Relaxed crystal structures

MoAl4C3 (P63/mmc), relaxed in r2SCAN:
{"group": "P6_3/mmc", "cell": {"a": 3.456, "c": 20.64}, "sites": [["Mo", "2b", 0, 0, 0.25], ["Al", "4f", "1/3", "2/3", 0.1524], ["Al", "4f", "1/3", "2/3", 0.5442], ["C", "2c", "1/3", "2/3", 0.25], ["C", "4f", "1/3", "2/3", 0.0588]]}

MoAl4C3 (R-3m), relaxed in r2SCAN:
{"group": "R-3m", "cell": {"a": 3.295, "c": 62.774}, "sites": [["C", "3a", 0, 0, 0], ["C", "3b", 0, 0, 0.5], ["Al", "6c", 0, 0, 0.3492], ["C", "6c", 0, 0, 0.3797], ["Al", "6c", 0, 0, 0.0519], ["Al", "6c", 0, 0, 0.4144], ["C", "6c", 0, 0, 0.0865], ["Al", "6c", 0, 0, 0.1173], ["Mo", "6c", 0, 0, 0.8163]]}

MoAl4C3 (R3m), relaxed in r2SCAN:
{"group": "R3m", "cell": {"a": 3.297, "c": 31.225}, "sites": [["C", "3a", 0, 0, 0], ["Al", "3a", 0, 0, 0.3624], ["C", "3a", 0, 0, 0.4237], ["Al", "3a", 0, 0, 0.1013], ["Al", "3a", 0, 0, 0.4939], ["C", "3a", 0, 0, 0.1708], ["Al", "3a", 0, 0, 0.2325], ["Mo", "3a", 0, 0, 0.6302]]}

MoAl4C3 (P-3m1), relaxed in r2SCAN:
{"group": "P-3m1", "cell": {"a": 3.293, "c": 20.966}, "sites": [["C", "1a", 0, 0, 0], ["C", "1b", 0, 0, 0.5], ["Al", "2d", "1/3", "2/3", 0.0476], ["C", "2d", "1/3", "2/3", 0.1389], ["Al", "2c", 0, 0, 0.1554], ["Al", "2d", "1/3", "2/3", 0.2429], ["C", "2c", 0, 0, 0.2592], ["Al", "2c", 0, 0, 0.3512], ["Mo", "2d", "2/3", "1/3", 0.4489]]}

MoAl4C3 (P3m1), relaxed in r2SCAN:
{"group": "P3m1", "cell": {"a": 3.288, "c": 92.859}, "sites": [["C", "1a", 0, 0, 0], ["Al", "1b", "1/3", "2/3", 0.0107], ["C", "1b", "1/3", "2/3", 0.0314], ["Al", "1a", 0, 0, 0.0351], ["Al", "1b", "1/3", "2/3", 0.0548], ["C", "1a", 0, 0, 0.0586], ["Al", "1a", 0, 0, 0.0792], ["C", "1b", "1/3", "2/3", 0.0899], ["Al", "1c", "2/3", "1/3", 0.1007], ["C", "1c", "2/3", "1/3", 0.1213], ["Al", "1b", "1/3", "2/3", 0.125], ["Al", "1c", "2/3", "1/3", 0.1448], ["C", "1b", "1/3", "2/3", 0.1485], ["Al", "1b", "1/3", "2/3", 0.1691], ["C", "1c", "2/3", "1/3", 0.1799], ["Al", "1a", 0, 0, 0.1906], ["C", "1a", 0, 0, 0.2112], ["Al", "1c", "2/3", "1/3", 0.215], ["Al", "1a", 0, 0, 0.2347], ["C", "1c", "2/3", "1/3", 0.2385], ["Al", "1c", "2/3", "1/3", 0.2591], ["C", "1a", 0, 0, 0.2698], ["Al", "1b", "1/3", "2/3", 0.2806], ["C", "1b", "1/3", "2/3", 0.3012], ["Al", "1a", 0, 0, 0.3049], ["Al", "1b", "1/3", "2/3", 0.3247], ["C", "1a", 0, 0, 0.3284], ["Al", "1a", 0, 0, 0.3492], ["Mo", "1c", "2/3", "1/3", 0.3711], ["C", "1b", "1/3", "2/3", 0.3822], ["Mo", "1a", 0, 0, 0.3943], ["Al", "1c", "2/3", "1/3", 0.4152], ["Mo", "1a", 0, 0, 0.4362], ["C", "1b", "1/3", "2/3", 0.448], ["Mo", "1c", "2/3", "1/3", 0.4593], ["Al", "1a", 0, 0, 0.4807], ["Mo", "1c", "2/3", "1/3", 0.5001], ["Al", "1a", 0, 0, 0.5194], ["Mo", "1c", "2/3", "1/3", 0.5408], ["C", "1b", "1/3", "2/3", 0.5521], ["Mo", "1a", 0, 0, 0.5639], ["Al", "1c", "2/3", "1/3", 0.585], ["Mo", "1a", 0, 0, 0.6058], ["C", "1b", "1/3", "2/3", 0.6179], ["Mo", "1c", "2/3", "1/3", 0.6291], ["Al", "1a", 0, 0, 0.651], ["C", "1a", 0, 0, 0.6716], ["Al", "1c", "2/3", "1/3", 0.6752], ["Al", "1a", 0, 0, 0.6951], ["C", "1c", "2/3", "1/3", 0.6988], ["Al", "1c", "2/3", "1/3", 0.7194], ["C", "1a", 0, 0, 0.7302], ["Al", "1b", "1/3", "2/3", 0.7409], ["C", "1b", "1/3", "2/3", 0.7615], ["Al", "1a", 0, 0, 0.7652], ["Al", "1b", "1/3", "2/3", 0.785], ["C", "1a", 0, 0, 0.7887], ["Al", "1a", 0, 0, 0.8094], ["C", "1b", "1/3", "2/3", 0.8201], ["Al", "1c", "2/3", "1/3", 0.8309], ["C", "1c", "2/3", "1/3", 0.8515], ["Al", "1b", "1/3", "2/3", 0.8552], ["Al", "1c", "2/3", "1/3", 0.8749], ["C", "1b", "1/3", "2/3", 0.8787], ["Al", "1b", "1/3", "2/3", 0.8993], ["C", "1c", "2/3", "1/3", 0.9101], ["Al", "1a", 0, 0, 0.9208], ["C", "1a", 0, 0, 0.9414], ["Al", "1c", "2/3", "1/3", 0.9451], ["Al", "1a", 0, 0, 0.9649], ["C", "1c", "2/3", "1/3", 0.9686], ["Al", "1c", "2/3", "1/3", 0.9892]]}

MoAl4C3 (P63/mmc), relaxed in r2SCAN:
{"group": "P6_3/mmc", "cell": {"a": 3.272, "c": 42.747}, "sites": [["C", "2a", 0, 0, 0], ["C", "2c", "1/3", "2/3", 0.25], ["Al", "4f", "1/3", "2/3", 0.0234], ["C", "4f", "1/3", "2/3", 0.0682], ["Al", "4e", 0, 0, 0.0764], ["Al", "4f", "1/3", "2/3", 0.1194], ["C", "4e", 0, 0, 0.1275], ["Al", "4e", 0, 0, 0.1726], ["Mo", "4f", "2/3", "1/3", 0.2205]]}

MoAl4C3 (P-1), relaxed in r2SCAN:
{"group": "P-1", "cell": {"a": 4.895, "b": 4.875, "c": 43.648, "alpha": 84.51, "beta": 90.04, "gamma": 119.93}, "sites": [["Mo", "2i", 0.2349, -0.2864, 0.0279], ["Al", "2i", 0.5678, 0.3808, 0.0252], ["Al", "2i", 0.8968, 0.0588, 0.0239], ["Al", "2i", 0.5341, -0.0181, 0.0772], ["Al", "2i", 0.874, 0.6597, 0.0756], ["Al", "2i", 0.1994, 0.3212, 0.0764], ["Mo", "2i", 0.8448, -0.0701, 0.1246], ["Al", "2i", 0.1613, 0.5843, 0.1291], ["Al", "2i", 0.5129, 0.2636, 0.1277], ["Mo", "2i", 0.8069, 0.3585, 0.1812], ["Al", "2i", 0.1383, 0.0272, 0.1776], ["Al", "2i", 0.4882, 0.7027, 0.1766], ["Al", "2i", 0.1167, 0.6365, 0.229], ["Al", "2i", 0.4478, 0.3117, 0.2289], ["Al", "2i", 0.7748, 0.9685, 0.2296], ["Mo", "2i", 0.4197, 0.5797, 0.2788], ["Al", "2i", 0.7443, 0.2361, 0.2825], ["Al", "2i", 0.0875, 0.9146, 0.2788], ["Al", "2i", 0.7671, 0.5419, 0.3308], ["Al", "2i", 0.0775, 0.1807, 0.3304], ["C", "2i", 0.043, 0.0911, 0.4184], ["C", "2i", 0.5429, 0.091, 0.4185], ["C", "2i", 0.043, 0.5911, 0.4184], ["C", "2i", 0.543, 0.5912, 0.4184], ["C", "2i", 0.2099, 0.4247, 0.4184], ["C", "2i", 0.7099, 0.4246, 0.4184], ["C", "2i", 0.2099, 0.9245, 0.4185], ["C", "2i", 0.7098, 0.9246, 0.4184], ["C", "2i", 0.1665, 0.3333, 0.5], ["C", "2i", 0.6665, 0.3333, 0.5], ["C", "2i", 0.1665, 0.8333, 0.5], ["C", "2i", 0.6665, 0.8333, 0.5]]}

MoAl4C3 (R-3m), relaxed in r2SCAN:
{"group": "R-3m", "cell": {"a": 3.297, "c": 125.338}, "sites": [["Al", "6c", 0, 0, 0.6741], ["C", "6c", 0, 0, 0.3433], ["Al", "6c", 0, 0, 0.3587], ["Mo", "6c", 0, 0, 0.7082], ["C", "6c", 0, 0, 0.05], ["Mo", "6c", 0, 0, 0.3919], ["Al", "6c", 0, 0, 0.7414], ["C", "6c", 0, 0, 0.7567], ["Al", "6c", 0, 0, 0.426], ["Al", "6c", 0, 0, 0.774], ["C", "6c", 0, 0, 0.4435], ["Al", "6c", 0, 0, 0.4587], ["C", "6c", 0, 0, 0.8], ["Al", "6c", 0, 0, 0.1413], ["C", "6c", 0, 0, 0.1566], ["Al", "6c", 0, 0, 0.826]]}
